Relaxed structures from a DFT study of the etch step (*N)2(*NH)SiF + FNO(g) → (*N)2SiF2 + *NH(NO) (FNO breaking the Si-N back bond (to *NH)) on β-Si3N4(0001) with 6.0 NH2 and 6.0 NH per nm²

They can include metastable forms and reference structures, such as a clean host or a free molecule. Learned potentials proposed many of the starting structures, and made any amorphous part.

A slab (F2H43N69OSi45), relaxed in r2SCAN+rVV10 with the first 60 atoms held:
160
Lattice="13.1581 0 0 -6.5791 11.3953 0 0 0 25" pbc="T T F"
H 10.907 0.976 6
H 6.859 1.361 6
H 1.971 1.461 6
H 4.328 4.775 6
H 0.28 5.159 6
H 8.55 5.26 6
H -2.251 8.573 6
H 6.859 8.958 6
H 1.971 9.058 6
H 4.546 1.866 6.36
H -0.657 2.727 6.36
H 9.269 3.005 6.359
H -2.033 5.664 6.36
H 5.922 6.525 6.36
H 2.689 6.803 6.359
H 4.546 9.463 6.36
H -0.657 10.323 6.36
H -3.89 10.602 6.359
N 8.772 0 7.197
Si 10.487 0.212 7.197
Si 7.731 1.379 7.197
Si 1.52 2.207 7.197
N -0.203 2.392 7.197
N 4.609 2.426 7.197
N 8.752 2.779 7.197
N 2.193 3.798 7.197
Si 3.908 4.011 7.197
Si 1.152 5.177 7.197
Si 8.099 6.006 7.197
N -1.97 6.225 7.197
N 6.376 6.191 7.197
N 2.173 6.577 7.197
N -4.386 7.597 7.197
Si -2.672 7.809 7.197
Si 7.731 8.975 7.197
Si 1.52 9.804 7.197
N -0.203 9.989 7.197
N 4.609 10.023 7.197
N -4.406 10.375 7.197
N 4.386 0 8.649
N 10.985 1.02 8.649
N 1.97 1.372 8.649
N 6.783 1.406 8.649
Si 5.059 1.591 8.649
Si -1.152 2.42 8.649
Si 9.251 3.586 8.649
N -2.193 3.799 8.649
N 4.406 4.818 8.649
N 0.203 5.205 8.649
N 8.549 5.171 8.649
Si -1.52 5.389 8.649
Si 5.427 6.218 8.649
Si 2.672 7.384 8.649
N 4.386 7.597 8.649
N -2.173 8.617 8.649
N 1.97 8.969 8.649
N 6.782 9.003 8.649
Si 5.059 9.188 8.649
Si -1.152 10.017 8.649
Si -3.908 11.183 8.649
N 8.774 0.001 10.131
Si 10.495 0.2 10.103
Si 7.74 1.39 10.102
Si 1.507 2.215 10.088
N -0.218 2.391 10.098
N 4.617 2.414 10.096
N 8.762 2.792 10.095
N 2.192 3.804 10.132
Si 3.916 4.001 10.104
Si 1.157 5.194 10.104
Si 8.084 6.005 10.102
N -1.96 6.211 10.094
N 6.358 6.185 10.095
N 2.18 6.593 10.095
N -4.386 7.595 10.127
Si -2.666 7.797 10.102
Si 7.737 8.984 10.102
Si 1.506 9.805 10.102
N -0.219 9.991 10.095
N 4.617 10.009 10.094
N -4.401 10.389 10.095
N 1.971 1.39 11.534
N 10.993 1 11.56
N 6.796 1.416 11.556
Si 5.076 1.585 11.553
Si -1.161 2.404 11.563
Si 9.249 3.603 11.558
N 4.407 4.797 11.562
N 0.216 5.217 11.559
N 8.534 5.175 11.556
Si -1.507 5.388 11.558
Si 5.415 6.203 11.56
Si 2.668 7.403 11.555
N 4.386 7.595 11.648
N -2.173 8.604 11.554
N 1.952 8.974 11.556
N 6.794 9.007 11.552
Si 5.077 9.182 11.556
Si -1.165 10.005 11.557
Si -3.913 11.196 11.555
N 4.385 0.002 11.652
N -2.188 3.796 11.656
N 4.563 2.46 12.931
N 8.753 2.725 12.937
N 6.424 6.217 12.938
N -2.032 6.258 12.929
N 2.175 6.524 12.935
N -0.157 10.012 12.936
N 4.564 10.048 12.936
N -4.439 10.342 12.928
Si 10.477 0.223 13.024
Si 7.726 1.362 13.018
Si 1.54 2.231 12.962
N -0.146 2.408 12.953
Si 3.906 4.034 13.041
Si 1.132 5.175 13.032
Si 8.12 6.013 13.018
Si -2.689 7.837 13.022
Si 7.716 8.969 13.022
Si 1.537 9.802 13.022
N 2.192 3.803 13.2
N -4.392 7.605 13.18
N 2.192 11.392 13.184
H 9.506 2.683 13.623
H -0.469 3.105 13.627
H -2.45 5.627 13.612
H 2.918 6.516 13.63
H 6.09 6.902 13.615
H 4.171 9.414 13.629
H -0.519 10.653 13.638
H 4.345 1.837 13.7
H -3.801 10.444 13.71
F 2.022 1.38 14.241
N 10.913 1.127 14.429
N 6.736 1.311 14.44
N 0.122 5.11 14.422
N 8.686 5.182 14.424
N -2.235 8.717 14.436
N 6.717 8.884 14.431
N 2.091 8.972 14.432
N 4.363 4.866 14.457
H -0.577 5.837 14.488
H 11.892 1.325 14.58
H 6.185 2.132 14.648
H 8.373 4.233 14.566
H 5.304 5.191 14.601
H 1.755 8.034 14.596
H -1.25 8.874 14.592
H 6.088 9.659 14.588
H 3.749 4.983 15.247
H 10.462 0.828 15.281
H 7.247 1.014 15.261
H 0.629 5.012 15.293
H 8.642 5.719 15.278
H -2.693 8.407 15.282
H 7.228 8.661 15.274
H 2.072 9.52 15.281
N 2.078 3.172 16.258
O 3.019 2.645 16.541
F 2.224 4.768 16.62

A slab (F2H43N69OSi45), relaxed in r2SCAN+rVV10 with the first 60 atoms held:
160
Lattice="13.1581 0 0 -6.5791 11.3953 0 0 0 25" pbc="T T F"
H 10.907 0.976 6
H 6.859 1.361 6
H 1.971 1.461 6
H 4.328 4.775 6
H 0.28 5.159 6
H 8.55 5.26 6
H -2.251 8.573 6
H 6.859 8.958 6
H 1.971 9.058 6
H 4.546 1.866 6.36
H -0.657 2.727 6.36
H 9.269 3.005 6.359
H -2.033 5.664 6.36
H 5.922 6.525 6.36
H 2.689 6.803 6.359
H 4.546 9.463 6.36
H -0.657 10.323 6.36
H -3.89 10.602 6.359
N 8.772 0 7.197
Si 10.487 0.212 7.197
Si 7.731 1.379 7.197
Si 1.52 2.207 7.197
N -0.203 2.392 7.197
N 4.609 2.426 7.197
N 8.752 2.779 7.197
N 2.193 3.798 7.197
Si 3.908 4.011 7.197
Si 1.152 5.177 7.197
Si 8.099 6.006 7.197
N -1.97 6.225 7.197
N 6.376 6.191 7.197
N 2.173 6.577 7.197
N -4.386 7.597 7.197
Si -2.672 7.809 7.197
Si 7.731 8.975 7.197
Si 1.52 9.804 7.197
N -0.203 9.989 7.197
N 4.609 10.023 7.197
N -4.406 10.375 7.197
N 4.386 0 8.649
N 10.985 1.02 8.649
N 1.97 1.372 8.649
N 6.783 1.406 8.649
Si 5.059 1.591 8.649
Si -1.152 2.42 8.649
Si 9.251 3.586 8.649
N -2.193 3.799 8.649
N 4.406 4.818 8.649
N 0.203 5.205 8.649
N 8.549 5.171 8.649
Si -1.52 5.389 8.649
Si 5.427 6.218 8.649
Si 2.672 7.384 8.649
N 4.386 7.597 8.649
N -2.173 8.617 8.649
N 1.97 8.969 8.649
N 6.782 9.003 8.649
Si 5.059 9.188 8.649
Si -1.152 10.017 8.649
Si -3.908 11.183 8.649
N 8.773 0.001 10.13
Si 10.494 0.2 10.103
Si 7.74 1.391 10.101
Si 1.508 2.216 10.086
N -0.218 2.39 10.098
N 4.617 2.415 10.095
N 8.762 2.793 10.096
N 2.193 3.803 10.123
Si 3.914 4.001 10.101
Si 1.158 5.193 10.102
Si 8.085 6.005 10.103
N -1.961 6.21 10.096
N 6.359 6.187 10.096
N 2.18 6.593 10.096
N -4.386 7.595 10.128
Si -2.665 7.796 10.102
Si 7.737 8.983 10.102
Si 1.506 9.806 10.102
N -0.22 9.99 10.096
N 4.617 10.009 10.095
N -4.401 10.388 10.094
N 1.973 1.387 11.53
N 10.989 1.001 11.559
N 6.794 1.417 11.555
Si 5.075 1.585 11.553
Si -1.16 2.4 11.564
Si 9.25 3.602 11.559
N 4.407 4.801 11.557
N 0.217 5.215 11.556
N 8.536 5.176 11.557
Si -1.502 5.387 11.561
Si 5.416 6.207 11.559
Si 2.665 7.402 11.559
N -2.174 8.604 11.554
N 1.952 8.976 11.556
N 6.793 9.007 11.554
Si 5.075 9.184 11.558
Si -1.166 10.004 11.557
Si -3.914 11.195 11.554
N 4.384 0.001 11.653
N -2.185 3.794 11.662
N 4.384 7.596 11.653
N 4.561 2.459 12.933
N 8.749 2.727 12.938
N 6.421 6.211 12.942
N -2.015 6.262 12.936
N 2.161 6.53 12.941
N -0.159 10.011 12.938
N 4.566 10.053 12.94
N -4.437 10.342 12.93
Si 10.476 0.227 13.027
Si 7.724 1.362 13.016
Si 1.545 2.233 12.956
N -0.144 2.384 12.954
Si 3.896 4.032 13.023
Si 1.135 5.168 13.028
Si 8.119 6.011 13.02
Si -2.687 7.834 13.022
Si 7.718 8.968 13.022
Si 1.536 9.804 13.021
N 2.19 3.802 13.166
N 8.767 7.603 13.182
N 2.19 11.394 13.182
H 9.508 2.674 13.618
H -0.478 3.061 13.641
H -2.417 5.63 13.628
H 2.906 6.503 13.636
H 6.082 6.89 13.623
H 4.169 9.419 13.632
H -0.515 10.662 13.634
H 4.302 1.83 13.684
H -3.774 10.417 13.696
F 2.062 1.4 14.237
N 10.888 1.138 14.43
N 6.727 1.309 14.435
N 4.323 4.918 14.437
N 0.151 5.07 14.429
N 8.685 5.182 14.427
N -2.241 8.721 14.438
N 6.721 8.889 14.434
N 2.093 8.977 14.432
H 11.846 1.382 14.625
H 6.152 2.119 14.617
H 8.383 4.228 14.563
H 5.296 5.136 14.593
H -0.53 5.78 14.638
H 1.765 8.035 14.587
H -1.256 8.885 14.587
H 6.087 9.659 14.591
H 0.52 4.611 15.247
H 10.395 0.884 15.273
H 7.234 1.04 15.267
H 3.853 4.633 15.284
H 8.631 5.715 15.283
H -2.687 8.39 15.282
H 7.226 8.652 15.277
H 2.062 9.524 15.28
F 0.118 2.347 16.285
N 0.686 0.872 16.378
O 1.643 0.865 16.958

A slab (F2H43N69OSi45), relaxed in r2SCAN+rVV10 with the first 60 atoms held:
160
Lattice="13.1581 0 0 -6.5791 11.3953 0 0 0 25" pbc="T T F"
H 10.907 0.976 6
H 6.859 1.361 6
H 1.971 1.461 6
H 4.328 4.775 6
H 0.28 5.159 6
H 8.55 5.26 6
H -2.251 8.573 6
H 6.859 8.958 6
H 1.971 9.058 6
H 4.546 1.866 6.36
H -0.657 2.727 6.36
H 9.269 3.005 6.359
H -2.033 5.664 6.36
H 5.922 6.525 6.36
H 2.689 6.803 6.359
H 4.546 9.463 6.36
H -0.657 10.323 6.36
H -3.89 10.602 6.359
N 8.772 0 7.197
Si 10.487 0.212 7.197
Si 7.731 1.379 7.197
Si 1.52 2.207 7.197
N -0.203 2.392 7.197
N 4.609 2.426 7.197
N 8.752 2.779 7.197
N 2.193 3.798 7.197
Si 3.908 4.011 7.197
Si 1.152 5.177 7.197
Si 8.099 6.006 7.197
N -1.97 6.225 7.197
N 6.376 6.191 7.197
N 2.173 6.577 7.197
N -4.386 7.597 7.197
Si -2.672 7.809 7.197
Si 7.731 8.975 7.197
Si 1.52 9.804 7.197
N -0.203 9.989 7.197
N 4.609 10.023 7.197
N -4.406 10.375 7.197
N 4.386 0 8.649
N 10.985 1.02 8.649
N 1.97 1.372 8.649
N 6.783 1.406 8.649
Si 5.059 1.591 8.649
Si -1.152 2.42 8.649
Si 9.251 3.586 8.649
N -2.193 3.799 8.649
N 4.406 4.818 8.649
N 0.203 5.205 8.649
N 8.549 5.171 8.649
Si -1.52 5.389 8.649
Si 5.427 6.218 8.649
Si 2.672 7.384 8.649
N 4.386 7.597 8.649
N -2.173 8.617 8.649
N 1.97 8.969 8.649
N 6.782 9.003 8.649
Si 5.059 9.188 8.649
Si -1.152 10.017 8.649
Si -3.908 11.183 8.649
N 8.772 0.001 10.132
Si 10.492 0.2 10.101
Si 7.738 1.391 10.103
Si 1.509 2.216 10.09
N -0.219 2.39 10.099
N 4.619 2.414 10.096
N 8.763 2.792 10.097
N 2.193 3.804 10.121
Si 3.913 4 10.102
Si 1.158 5.193 10.102
Si 8.085 6.005 10.102
N -1.961 6.21 10.096
N 6.359 6.185 10.096
N 2.179 6.593 10.094
N 8.772 7.594 10.127
Si -2.665 7.796 10.103
Si 7.738 8.983 10.102
Si 1.504 9.805 10.102
N -0.221 9.991 10.096
N 4.617 10.01 10.094
N -4.401 10.388 10.095
N 1.97 1.39 11.535
N 10.987 1.002 11.56
N 6.795 1.421 11.56
Si 5.073 1.586 11.557
Si -1.158 2.404 11.564
Si 9.252 3.604 11.556
N 4.407 4.797 11.559
N 0.218 5.216 11.556
N 8.534 5.175 11.557
Si -1.5 5.39 11.561
Si 5.414 6.202 11.558
Si 2.665 7.401 11.555
N 4.384 7.592 11.645
N -2.176 8.605 11.554
N 1.953 8.976 11.556
N 6.793 9.003 11.551
Si 5.077 9.175 11.55
Si -1.169 10.005 11.557
Si -3.917 11.198 11.556
N 4.383 0.002 11.652
N -2.185 3.796 11.663
N 4.558 2.457 12.938
N 8.757 2.721 12.936
N 6.419 6.211 12.94
N -2.019 6.267 12.93
N 2.166 6.53 12.935
N -0.159 10.013 12.936
N 4.558 10.039 12.931
N -4.447 10.345 12.928
Si 10.471 0.21 13.008
Si 7.723 1.361 13.022
Si 1.54 2.227 12.972
N -0.152 2.382 12.957
Si 3.889 4.03 13.026
Si 1.137 5.171 13.031
Si 8.117 6.015 13.016
Si -2.689 7.839 13.025
Si 7.714 8.969 13.023
Si 1.533 9.799 13.023
N 2.184 3.799 13.165
N 8.765 7.605 13.181
N 2.191 11.392 13.189
H 9.5 2.709 13.63
H -2.392 5.635 13.636
H 2.908 6.501 13.632
H 6.08 6.89 13.622
H 4.162 9.405 13.624
H -0.523 10.651 13.64
H 4.28 1.828 13.683
H -0.497 3.033 13.661
H -3.832 10.475 13.724
F 2.041 1.397 14.25
N 6.735 1.313 14.44
N 4.314 4.922 14.436
N 0.168 5.122 14.436
N 8.667 5.178 14.431
N -2.24 8.717 14.44
N 6.716 8.885 14.432
N 2.09 8.973 14.434
N 10.96 1.052 14.456
H 11.954 1.189 14.591
H 6.134 2.103 14.622
H 8.299 4.246 14.567
H 5.286 5.141 14.596
H -0.494 5.849 14.648
H 1.774 8.025 14.581
H -1.258 8.875 14.611
H 6.091 9.663 14.589
H 0.436 4.565 15.232
H 10.554 0.649 15.293
H 7.223 1.029 15.278
H 3.839 4.643 15.282
H 8.581 5.725 15.277
H -2.725 8.445 15.283
H 7.231 8.67 15.275
H 2.041 9.513 15.286
N 11.038 3.309 15.626
F -0.679 2.796 16.201
O 10.299 3.329 16.475

A slab (F2H43N69OSi45), relaxed in r2SCAN+rVV10 with the first 60 atoms held:
160
Lattice="13.1581 0 0 -6.5791 11.3953 0 0 0 25" pbc="T T F"
H 10.907 0.976 6
H 6.859 1.361 6
H 1.971 1.461 6
H 4.328 4.775 6
H 0.28 5.159 6
H 8.55 5.26 6
H -2.251 8.573 6
H 6.859 8.958 6
H 1.971 9.058 6
H 4.546 1.866 6.36
H -0.657 2.727 6.36
H 9.269 3.005 6.359
H -2.033 5.664 6.36
H 5.922 6.525 6.36
H 2.689 6.803 6.359
H 4.546 9.463 6.36
H -0.657 10.323 6.36
H -3.89 10.602 6.359
N 8.772 0 7.197
Si 10.487 0.212 7.197
Si 7.731 1.379 7.197
Si 1.52 2.207 7.197
N -0.203 2.392 7.197
N 4.609 2.426 7.197
N 8.752 2.779 7.197
N 2.193 3.798 7.197
Si 3.908 4.011 7.197
Si 1.152 5.177 7.197
Si 8.099 6.006 7.197
N -1.97 6.225 7.197
N 6.376 6.191 7.197
N 2.173 6.577 7.197
N -4.386 7.597 7.197
Si -2.672 7.809 7.197
Si 7.731 8.975 7.197
Si 1.52 9.804 7.197
N -0.203 9.989 7.197
N 4.609 10.023 7.197
N -4.406 10.375 7.197
N 4.386 0 8.649
N 10.985 1.02 8.649
N 1.97 1.372 8.649
N 6.783 1.406 8.649
Si 5.059 1.591 8.649
Si -1.152 2.42 8.649
Si 9.251 3.586 8.649
N -2.193 3.799 8.649
N 4.406 4.818 8.649
N 0.203 5.205 8.649
N 8.549 5.171 8.649
Si -1.52 5.389 8.649
Si 5.427 6.218 8.649
Si 2.672 7.384 8.649
N 4.386 7.597 8.649
N -2.173 8.617 8.649
N 1.97 8.969 8.649
N 6.782 9.003 8.649
Si 5.059 9.188 8.649
Si -1.152 10.017 8.649
Si -3.908 11.183 8.649
Si 10.504 0.19 10.111
Si 7.748 1.364 10.087
N 4.626 2.421 10.09
N 8.726 2.788 10.078
N 2.193 3.78 10.141
Si 3.909 4.003 10.096
Si 1.152 5.167 10.112
Si 8.077 6.02 10.095
N -1.921 6.248 10.083
N 6.358 6.201 10.085
N 2.162 6.578 10.082
N -4.378 7.598 10.117
Si -2.66 7.809 10.102
Si 7.74 8.978 10.098
Si 1.508 9.794 10.104
N -0.216 9.985 10.095
N 4.634 10.013 10.091
N -4.398 10.385 10.092
N 2.21 11.381 10.115
Si 1.507 2.195 10.151
N -0.232 2.38 10.161
N 10.867 3.871 11.437
N 6.829 1.361 11.541
Si 5.127 1.596 11.528
Si -1.33 2.477 11.528
Si 9.176 3.639 11.514
N 4.371 4.842 11.527
Si -1.5 5.402 11.533
Si 5.406 6.217 11.539
Si 2.664 7.379 11.537
N 6.804 8.997 11.549
Si 5.088 9.163 11.535
N 4.411 0.012 11.643
N 10.989 0.983 11.599
N 2.003 1.357 11.618
N 0.218 5.118 11.583
N 8.473 5.198 11.558
N 4.378 7.596 11.614
N -2.182 8.611 11.559
N 1.943 8.952 11.552
Si -1.154 10.001 11.561
Si -3.877 11.148 11.552
N 4.763 2.586 12.865
N 8.742 2.736 12.899
N 6.385 6.222 12.937
N -2.003 6.252 12.923
N 2.193 6.445 12.876
N -0.159 9.981 12.947
N 4.581 10.001 12.914
N -4.403 10.308 12.931
Si 7.754 1.35 13.007
Si 3.955 4.077 13.019
Si 8.077 6.017 13.033
Si -2.686 7.818 13.025
Si 7.721 8.956 13.026
Si 1.536 9.775 13.024
Si 10.474 0.146 13.072
Si 1.185 5.081 13.058
N 2.186 11.368 13.143
Si 2.124 1.978 13.216
N -0.898 2.77 13.238
N 2.244 3.675 13.232
N 8.767 7.589 13.179
H -2.331 5.595 13.629
H 6.033 6.889 13.622
H 4.235 9.361 13.624
H 4.852 2.047 13.714
H 9.302 3.012 13.697
H 2.835 6.559 13.654
H -3.741 10.376 13.699
H -0.545 10.584 13.668
H -0.34 2.149 13.811
N -1.714 3.492 14.005
F 0.936 1.367 14.144
F 3.181 1.222 14.171
N -2.241 8.687 14.447
N 2.096 8.946 14.422
N 6.726 8.877 14.434
N 6.816 1.341 14.465
N 4.334 4.912 14.459
N 8.585 5.188 14.453
N 10.951 0.616 14.646
N 0.467 5.292 14.59
H -0.303 5.947 14.637
H -1.26 8.82 14.638
H 6.091 9.64 14.612
H 8.146 4.325 14.729
H 5.27 5.204 14.679
H 1.718 8.045 14.676
H 6.435 2.208 14.816
H 11.932 0.622 14.885
H 10.495 1.364 15.144
H 7.237 0.819 15.221
O -1.548 3.329 15.215
H 0.246 4.483 15.152
H 2.305 9.513 15.23
H 3.747 4.755 15.264
H 8.797 5.76 15.255
H -2.743 8.424 15.283
H 7.232 8.632 15.274

A slab (F2H43N69OSi45), relaxed in r2SCAN+rVV10 with the first 60 atoms held:
160
Lattice="13.1581 0 0 -6.5791 11.3953 0 0 0 25" pbc="T T F"
H 10.907 0.976 6
H 6.859 1.361 6
H 1.971 1.461 6
H 4.328 4.775 6
H 0.28 5.159 6
H 8.55 5.26 6
H -2.251 8.573 6
H 6.859 8.958 6
H 1.971 9.058 6
H 4.546 1.866 6.36
H -0.657 2.727 6.36
H 9.269 3.005 6.359
H -2.033 5.664 6.36
H 5.922 6.525 6.36
H 2.689 6.803 6.359
H 4.546 9.463 6.36
H -0.657 10.323 6.36
H -3.89 10.602 6.359
N 8.772 0 7.197
Si 10.487 0.212 7.197
Si 7.731 1.379 7.197
Si 1.52 2.207 7.197
N -0.203 2.392 7.197
N 4.609 2.426 7.197
N 8.752 2.779 7.197
N 2.193 3.798 7.197
Si 3.908 4.011 7.197
Si 1.152 5.177 7.197
Si 8.099 6.006 7.197
N -1.97 6.225 7.197
N 6.376 6.191 7.197
N 2.173 6.577 7.197
N -4.386 7.597 7.197
Si -2.672 7.809 7.197
Si 7.731 8.975 7.197
Si 1.52 9.804 7.197
N -0.203 9.989 7.197
N 4.609 10.023 7.197
N -4.406 10.375 7.197
N 4.386 0 8.649
N 10.985 1.02 8.649
N 1.97 1.372 8.649
N 6.783 1.406 8.649
Si 5.059 1.591 8.649
Si -1.152 2.42 8.649
Si 9.251 3.586 8.649
N -2.193 3.799 8.649
N 4.406 4.818 8.649
N 0.203 5.205 8.649
N 8.549 5.171 8.649
Si -1.52 5.389 8.649
Si 5.427 6.218 8.649
Si 2.672 7.384 8.649
N 4.386 7.597 8.649
N -2.173 8.617 8.649
N 1.97 8.969 8.649
N 6.782 9.003 8.649
Si 5.059 9.188 8.649
Si -1.152 10.017 8.649
Si -3.908 11.183 8.649
N 8.773 0 10.137
Si 10.495 0.202 10.117
Si 7.728 1.382 10.1
N 4.614 2.415 10.079
N 8.719 2.793 10.078
Si 3.915 4.004 10.094
Si 1.153 5.168 10.115
Si 8.08 6.018 10.094
N -1.926 6.238 10.085
N 6.364 6.211 10.079
N 2.166 6.58 10.085
N -4.377 7.595 10.118
Si -2.659 7.8 10.101
Si 7.738 8.972 10.095
Si 1.51 9.798 10.106
N -0.213 9.979 10.094
N 4.624 10.02 10.087
N -4.404 10.374 10.081
Si 1.525 2.189 10.168
N -0.223 2.378 10.162
N 2.201 3.787 10.151
Si 5.067 1.552 11.5
Si -1.307 2.476 11.537
Si 9.176 3.637 11.516
N 10.867 3.86 11.452
N 4.431 4.828 11.526
Si -1.5 5.393 11.538
Si 5.424 6.237 11.533
Si 2.667 7.387 11.539
N 6.8 8.994 11.545
Si 5.084 9.172 11.528
Si -3.891 11.139 11.537
N 10.983 0.994 11.606
N 2.066 1.36 11.606
N 6.784 1.425 11.562
N 0.221 5.131 11.586
N 8.468 5.194 11.558
N 4.381 7.602 11.606
N -2.173 8.583 11.563
N 1.946 8.962 11.559
Si -1.154 9.972 11.555
N -2.174 11.361 11.615
N 4.415 2.443 12.837
N 8.736 2.743 12.908
N -2.014 6.231 12.932
N 6.398 6.258 12.932
N 2.215 6.44 12.873
N -0.159 9.979 12.941
N 4.561 10.008 12.901
N -4.409 10.301 12.918
Si 7.734 1.368 13.02
Si 3.935 4.122 13.007
Si 8.087 6.02 13.032
Si -2.685 7.806 13.033
Si 7.72 8.958 13.021
Si 1.533 9.785 13.033
Si 10.468 0.156 13.076
Si 1.184 5.086 13.071
Si 2.413 1.988 13.217
N -0.813 2.816 13.221
N 2.265 3.718 13.25
N 8.767 7.593 13.184
N 2.17 11.386 13.169
H 9.449 2.894 13.62
H -2.385 5.585 13.628
H 6.065 6.958 13.596
H 4.266 9.371 13.635
H 4.87 2.065 13.669
H -0.054 2.363 13.734
H 2.792 6.627 13.685
H -3.806 10.455 13.719
H -0.612 10.476 13.699
F 1.069 1.454 14.043
N -1.724 3.341 14.032
F 3.22 1.084 14.342
N 6.725 1.46 14.426
N 8.613 5.197 14.444
N 2.071 8.949 14.436
N 6.717 8.891 14.428
N 4.505 4.795 14.453
N -2.219 8.661 14.456
N 10.971 0.625 14.639
H 5.397 5.245 14.557
N 0.444 5.339 14.585
H -0.354 5.963 14.582
H 6.117 9.683 14.611
H 8.326 4.258 14.658
H 1.66 8.067 14.705
H -1.239 8.705 14.691
H 11.957 0.765 14.817
H 6.531 2.374 14.814
H 6.907 0.809 15.174
H 10.45 1.301 15.175
O -1.422 3.328 15.227
H 0.221 4.534 15.154
H 2.311 9.514 15.237
H 3.945 4.728 15.286
H 8.755 5.751 15.274
H -2.774 8.457 15.274
H 7.222 8.637 15.267

A slab (F2H43N69OSi45), relaxed in r2SCAN+rVV10 with the first 60 atoms held:
160
Lattice="13.1581 0 0 -6.5791 11.3953 0 0 0 25" pbc="T T F"
H 10.907 0.976 6
H 6.859 1.361 6
H 1.971 1.461 6
H 4.328 4.775 6
H 0.28 5.159 6
H 8.55 5.26 6
H -2.251 8.573 6
H 6.859 8.958 6
H 1.971 9.058 6
H 4.546 1.866 6.36
H -0.657 2.727 6.36
H 9.269 3.005 6.359
H -2.033 5.664 6.36
H 5.922 6.525 6.36
H 2.689 6.803 6.359
H 4.546 9.463 6.36
H -0.657 10.323 6.36
H -3.89 10.602 6.359
N 8.772 0 7.197
Si 10.487 0.212 7.197
Si 7.731 1.379 7.197
Si 1.52 2.207 7.197
N -0.203 2.392 7.197
N 4.609 2.426 7.197
N 8.752 2.779 7.197
N 2.193 3.798 7.197
Si 3.908 4.011 7.197
Si 1.152 5.177 7.197
Si 8.099 6.006 7.197
N -1.97 6.225 7.197
N 6.376 6.191 7.197
N 2.173 6.577 7.197
N -4.386 7.597 7.197
Si -2.672 7.809 7.197
Si 7.731 8.975 7.197
Si 1.52 9.804 7.197
N -0.203 9.989 7.197
N 4.609 10.023 7.197
N -4.406 10.375 7.197
N 4.386 0 8.649
N 10.985 1.02 8.649
N 1.97 1.372 8.649
N 6.783 1.406 8.649
Si 5.059 1.591 8.649
Si -1.152 2.42 8.649
Si 9.251 3.586 8.649
N -2.193 3.799 8.649
N 4.406 4.818 8.649
N 0.203 5.205 8.649
N 8.549 5.171 8.649
Si -1.52 5.389 8.649
Si 5.427 6.218 8.649
Si 2.672 7.384 8.649
N 4.386 7.597 8.649
N -2.173 8.617 8.649
N 1.97 8.969 8.649
N 6.782 9.003 8.649
Si 5.059 9.188 8.649
Si -1.152 10.017 8.649
Si -3.908 11.183 8.649
Si 10.504 0.191 10.111
Si 7.747 1.364 10.088
N 4.626 2.42 10.09
N 8.726 2.788 10.078
N 2.193 3.78 10.141
Si 3.909 4.002 10.096
Si 1.152 5.167 10.112
Si 8.077 6.02 10.095
N -1.922 6.248 10.083
N 6.357 6.201 10.086
N 2.162 6.578 10.081
N -4.378 7.598 10.117
Si -2.66 7.808 10.101
Si 7.74 8.978 10.098
Si 1.509 9.794 10.104
N -0.215 9.985 10.094
N 4.633 10.013 10.091
N -4.398 10.384 10.091
N 2.21 11.381 10.116
Si 1.507 2.195 10.151
N -0.232 2.381 10.161
N 10.867 3.871 11.437
N 6.828 1.362 11.542
Si 5.126 1.595 11.527
Si -1.329 2.478 11.529
Si 9.175 3.64 11.515
N 4.371 4.841 11.528
Si -1.501 5.402 11.533
Si 5.406 6.217 11.539
Si 2.665 7.379 11.537
N 6.805 8.997 11.549
Si 5.088 9.163 11.535
N 4.411 0.011 11.642
N 10.99 0.984 11.6
N 2.005 1.357 11.617
N 0.217 5.119 11.583
N 8.473 5.199 11.558
N 4.378 7.596 11.613
N -2.182 8.611 11.559
N 1.944 8.952 11.552
Si -1.154 10.001 11.56
Si -3.877 11.148 11.551
N 4.757 2.584 12.864
N 8.741 2.736 12.899
N 6.385 6.222 12.937
N -2.005 6.252 12.922
N 2.194 6.443 12.876
N -0.158 9.981 12.947
N 4.581 10.001 12.913
N -4.403 10.308 12.931
Si 7.753 1.35 13.008
Si 3.952 4.077 13.019
Si 8.077 6.018 13.034
Si -2.687 7.818 13.025
Si 7.721 8.957 13.026
Si 1.536 9.775 13.024
Si 10.475 0.146 13.071
Si 1.183 5.082 13.059
N 2.187 11.368 13.144
Si 2.124 1.977 13.215
N -0.896 2.778 13.239
N 2.241 3.675 13.234
N 8.766 7.589 13.179
H -2.332 5.595 13.628
H 6.032 6.889 13.623
H 4.235 9.361 13.623
H 4.848 2.045 13.713
H 9.303 3.008 13.697
H 2.837 6.556 13.653
H -3.743 10.378 13.7
H -0.547 10.58 13.669
H -0.332 2.162 13.811
N -1.713 3.497 14.006
F 0.932 1.359 14.134
F 3.178 1.222 14.176
N -2.239 8.685 14.447
N 2.094 8.946 14.423
N 6.725 8.877 14.434
N 6.815 1.342 14.465
N 4.333 4.91 14.46
N 8.584 5.189 14.454
N 10.957 0.617 14.643
N 0.463 5.302 14.589
H -0.307 5.957 14.628
H -1.256 8.814 14.635
H 6.091 9.641 14.614
H 8.148 4.323 14.727
H 5.269 5.204 14.678
H 1.72 8.044 14.676
H 6.436 2.21 14.815
H 11.94 0.625 14.875
H 10.505 1.366 15.144
H 7.232 0.818 15.221
O -1.547 3.333 15.216
H 0.239 4.497 15.154
H 2.306 9.513 15.231
H 3.751 4.747 15.267
H 8.797 5.758 15.258
H -2.736 8.415 15.284
H 7.229 8.627 15.274
